Relaxed crystal structures

Nd2O2(CN2) (P-3m1), relaxed in r2SCAN:
{"group": "P-3m1", "cell": {"a": 3.902, "c": 8.334}, "sites": [["Nd", "2d", "1/3", "2/3", 0.3193], ["C", "1a", 0, 0, 0], ["O", "2d", "1/3", "2/3", 0.6034], ["N", "2c", 0, 0, 0.1473]]}

CuMg2GaSe4 (I-42m), relaxed in HSEsol:
{"group": "I-42m", "cell": {"a": 5.746, "c": 11.444}, "sites": [["Cu", "2a", 0, 0, 0], ["Mg", "4d", 0, 0.5, 0.25], ["Ga", "2b", 0, 0, 0.5], ["Se", "8i", 0.2471, 0.2471, 0.3839]]}

CsNaHfTe3 (C2/c), relaxed in r2SCAN:
{"group": "C2/c", "cell": {"a": 8.057, "b": 15.458, "c": 7.732, "beta": 100.62}, "sites": [["Cs", "4e", 0, 0.2459, 0.25], ["Na", "4e", 0, 0.9238, 0.25], ["Hf", "4e", 0, 0.5531, 0.25], ["Te", "4e", 0, 0.7263, 0.25], ["Te", "8f", 0.2324, 0.4633, 0.5033]]}

CsNaHfTe3 (Cmcm), relaxed in r2SCAN:
{"group": "Cmcm", "cell": {"a": 4.309, "b": 16.898, "c": 11.702}, "sites": [["Cs", "4c", 0, 0.7399, 0.25], ["Na", "4c", 0, 0.4418, 0.25], ["Hf", "4a", 0, 0, 0], ["Te", "4c", 0, 0.053, 0.25], ["Te", "8f", 0, 0.3823, 0.0224]]}
